Relaxed surfaces of TmCo3B2 (P6/mmm)

Miller indices refer to the conventional cell with roughly a = 5.0 Å, c = 3.0 Å. A slab's termination, or an adsorbate's site, needn't be the most stable one. Unless it was free, the lattice is the bulk crystal's, which may come from another functional.

A (10-10) slab (8 B, 12 Co and 4 Tm atoms), relaxed in RPBE with the first 10 atoms held:
24
Lattice="4.9943 0 0 0 6.077 0 0 0 22.5086" pbc="T T F"
Co 1.249 1.519 9.813
Co 3.746 1.519 9.813
Co 1.249 4.558 9.813
Co 3.746 4.558 9.813
B 0 0 10.533
B 0 3.038 10.533
Tm 2.497 0 11.975
Co 0 1.519 11.975
Tm 2.497 3.038 11.975
Co 0 4.558 11.975
Co 2.497 1.519 7.652
Co 2.497 4.558 7.652
Tm 0.002 0 7.788
Tm 4.992 3.038 7.788
B 2.496 0 8.951
B 2.498 3.038 8.951
B 4.628 0 13.907
B 0.366 3.038 13.907
Co 1.27 1.259 14.147
Co 3.725 1.78 14.147
Co 3.725 4.297 14.147
Co 1.27 4.818 14.147
B 2.888 0 14.459
B 2.107 3.038 14.459

A (10-10) slab (8 B, 12 Co and 4 Tm atoms), relaxed in RPBE with the first 12 atoms held:
24
Lattice="4.9943 0 0 0 6.077 0 0 0 22.5086" pbc="T T F"
Co 2.497 1.519 6.402
Co 2.497 4.558 6.402
Tm 0.002 0 6.538
Tm 4.992 3.038 6.538
B 2.496 0 7.701
B 2.498 3.038 7.701
Co 1.249 1.519 8.563
Co 3.746 1.519 8.563
Co 1.249 4.558 8.563
Co 3.746 4.558 8.563
B 0 0 9.283
B 0 3.038 9.283
Tm 2.502 0 10.6
Tm 2.492 3.038 10.6
Co 0 1.519 10.722
Co 0 4.558 10.722
B 4.625 0 12.594
B 0.369 3.038 12.594
Co 1.272 1.255 12.839
Co 3.722 1.784 12.839
Co 3.722 4.293 12.839
Co 1.272 4.822 12.839
B 2.887 0 13.124
B 2.108 3.038 13.124

A (10-10) slab (8 B, 12 Co and 4 Tm atoms), relaxed in RPBE with the first 12 atoms held:
24
Lattice="4.9943 0 0 0 6.077 0 0 0 22.5086" pbc="T T F"
B 2.888 0 6.8
B 2.107 3.038 6.8
Co 1.27 1.259 7.112
Co 3.725 1.78 7.112
Co 3.725 4.297 7.112
Co 1.27 4.818 7.112
B 4.628 0 7.352
B 0.366 3.038 7.352
Tm 2.497 0 9.283
Co 0 1.519 9.283
Tm 2.497 3.038 9.283
Co 0 4.558 9.283
B 0.006 0 10.635
B 4.988 3.038 10.635
Co 1.251 1.523 11.42
Co 3.743 1.516 11.42
Co 1.251 4.554 11.42
Co 3.743 4.561 11.42
B 2.494 0 12.273
B 2.5 3.038 12.273
Tm 0.002 0 13.427
Tm 4.992 3.038 13.427
Co 2.497 1.519 13.578
Co 2.497 4.558 13.578

A (10-10) slab with N added as an adsorbate (8 B, 12 Co, 1 N and 4 Tm atoms), relaxed in RPBE with the first 12 atoms held:
25
Lattice="4.9943 0 0 0 6.077 0 0 0 22.5086" pbc="T T F"
B 2.888 0 6.8
B 2.107 3.038 6.8
Co 1.27 1.259 7.112
Co 3.725 1.78 7.112
Co 3.725 4.297 7.112
Co 1.27 4.818 7.112
B 4.628 0 7.352
B 0.366 3.038 7.352
Tm 2.497 0 9.283
Co 0 1.519 9.283
Tm 2.497 3.038 9.283
Co 0 4.558 9.283
B 0.007 0 10.62
B 4.984 3.038 10.637
Co 1.247 1.473 11.433
Co 3.749 1.462 11.433
Co 1.247 4.604 11.433
Co 3.749 4.615 11.433
B 2.505 3.038 12.052
B 2.497 0 12.355
Tm 4.992 3.038 13.359
Tm 0.002 0 13.515
Co 2.498 1.742 13.571
Co 2.498 4.335 13.571
N 2.496 0 14.009

A (10-10) slab with N added as an adsorbate (8 B, 12 Co, 1 N and 4 Tm atoms), relaxed in RPBE with the first 12 atoms held:
25
Lattice="4.9943 0 0 0 6.077 0 0 0 22.5086" pbc="T T F"
B 2.888 0 6.8
B 2.107 3.038 6.8
Co 1.27 1.259 7.112
Co 3.725 1.78 7.112
Co 3.725 4.297 7.112
Co 1.27 4.818 7.112
B 4.628 0 7.352
B 0.366 3.038 7.352
Tm 2.497 0 9.283
Co 0 1.519 9.283
Tm 2.497 3.038 9.283
Co 0 4.558 9.283
B 0.009 0 10.599
B 4.985 3.038 10.641
Co 1.243 1.489 11.447
Co 3.751 1.477 11.445
Co 1.243 4.588 11.447
Co 3.751 4.6 11.445
B 2.503 3.038 12.031
B 2.492 0 12.21
Tm 0 0 13.435
Tm 4.992 3.038 13.46
Co 2.498 1.611 13.595
Co 2.498 4.466 13.595
N 2.497 3.038 14.571

A (10-10) slab with H added as an adsorbate (8 B, 12 Co, 1 H and 4 Tm atoms), relaxed in RPBE with the first 12 atoms held:
25
Lattice="4.9943 0 0 0 6.077 0 0 0 22.5086" pbc="T T F"
B 2.888 0 6.8
B 2.107 3.038 6.8
Co 1.27 1.259 7.112
Co 3.725 1.78 7.112
Co 3.725 4.297 7.112
Co 1.27 4.818 7.112
B 4.628 0 7.352
B 0.366 3.038 7.352
Tm 2.497 0 9.283
Co 0 1.519 9.283
Tm 2.497 3.038 9.283
Co 0 4.558 9.283
B 0.01 0 10.622
B 4.988 3.038 10.651
Co 1.256 1.47 11.432
Co 3.743 1.457 11.434
Co 1.256 4.607 11.432
Co 3.743 4.62 11.434
B 2.519 3.038 12.103
B 2.504 0 12.424
Tm 0.016 3.038 13.372
Tm 4.994 0 13.473
Co 2.495 1.718 13.583
Co 2.495 4.359 13.583
H 2.224 3.038 14.678

A (10-10) slab with H added as an adsorbate (8 B, 12 Co, 1 H and 4 Tm atoms), relaxed in RPBE with the first 12 atoms held:
25
Lattice="4.9943 0 0 0 6.077 0 0 0 22.5086" pbc="T T F"
B 2.888 0 6.8
B 2.107 3.038 6.8
Co 1.27 1.259 7.112
Co 3.725 1.78 7.112
Co 3.725 4.297 7.112
Co 1.27 4.818 7.112
B 4.628 0 7.352
B 0.366 3.038 7.352
Tm 2.497 0 9.283
Co 0 1.519 9.283
Tm 2.497 3.038 9.283
Co 0 4.558 9.283
B 0.001 0.001 10.639
B 4.983 3.038 10.639
Co 1.249 1.523 11.41
Co 3.742 1.516 11.427
Co 3.734 4.561 11.398
Co 1.242 4.555 11.452
B 2.468 0.003 12.267
B 2.473 3.036 12.267
Tm 4.961 3.049 13.437
Tm 4.965 6.065 13.436
Co 2.457 1.519 13.57
Co 2.549 4.558 13.583
H 3.678 4.56 14.743

A (10-10) slab with H added as an adsorbate (8 B, 12 Co, 1 H and 4 Tm atoms), relaxed in RPBE with the first 12 atoms held:
25
Lattice="4.9943 0 0 0 6.077 0 0 0 22.5086" pbc="T T F"
B 2.888 0 6.8
B 2.107 3.038 6.8
Co 1.27 1.259 7.112
Co 3.725 1.78 7.112
Co 3.725 4.297 7.112
Co 1.27 4.818 7.112
B 4.628 0 7.352
B 0.366 3.038 7.352
Tm 2.497 0 9.283
Co 0 1.519 9.283
Tm 2.497 3.038 9.283
Co 0 4.558 9.283
B 0.006 0.001 10.645
B 4.988 3.038 10.645
Co 1.248 1.523 11.426
Co 3.746 1.516 11.426
Co 1.256 4.554 11.418
Co 3.739 4.561 11.418
B 2.495 0.01 12.27
B 2.5 3.028 12.27
Tm 4.992 3.05 13.446
Tm 0.002 6.065 13.446
Co 2.497 1.519 13.582
Co 2.497 4.558 13.582
H 2.497 4.558 15.127

A (10-10) slab with CH3 added as an adsorbate (8 B, 1 C, 12 Co, 3 H and 4 Tm atoms), relaxed in RPBE with the first 12 atoms held:
28
Lattice="4.9943 0 0 0 6.077 0 0 0 22.5086" pbc="T T F"
B 2.888 0 6.8
B 2.107 3.038 6.8
Co 1.27 1.259 7.112
Co 3.725 1.78 7.112
Co 3.725 4.297 7.112
Co 1.27 4.818 7.112
B 4.628 0 7.352
B 0.366 3.038 7.352
Tm 2.497 0 9.283
Co 0 1.519 9.283
Tm 2.497 3.038 9.283
Co 0 4.558 9.283
B 0.013 0 10.623
B 4.984 3.039 10.643
Co 1.258 1.472 11.441
Co 3.742 1.458 11.438
Co 1.263 4.608 11.424
Co 3.742 4.621 11.435
B 2.543 3.034 12.104
B 2.509 6.072 12.419
Tm 0.062 3.048 13.348
Tm 4.976 0 13.447
Co 2.532 1.688 13.615
Co 2.487 4.34 13.599
C 2.028 3.121 15.214
H 2.373 1.994 15.332
H 1.013 3.094 15.682
H 2.654 3.57 16.004

A (10-10) slab with CH3 added as an adsorbate (8 B, 1 C, 12 Co, 3 H and 4 Tm atoms), relaxed in RPBE with the first 12 atoms held:
28
Lattice="4.9943 0 0 0 6.077 0 0 0 22.5086" pbc="T T F"
B 2.888 0 6.8
B 2.107 3.038 6.8
Co 1.27 1.259 7.112
Co 3.725 1.78 7.112
Co 3.725 4.297 7.112
Co 1.27 4.818 7.112
B 4.628 0 7.352
B 0.366 3.038 7.352
Tm 2.497 0 9.283
Co 0 1.519 9.283
Tm 2.497 3.038 9.283
Co 0 4.558 9.283
B 0.003 0.001 10.635
B 4.985 3.038 10.636
Co 1.252 1.523 11.402
Co 3.743 1.516 11.423
Co 3.736 4.561 11.403
Co 1.249 4.555 11.46
B 2.478 3.043 12.274
B 2.473 6.074 12.274
Tm 4.959 3.049 13.417
Tm 4.963 6.065 13.416
Co 2.445 1.52 13.559
Co 2.581 4.559 13.615
C 3.707 4.561 15.365
H 4.272 3.683 15.756
H 4.269 5.442 15.755
H 2.79 4.561 15.983
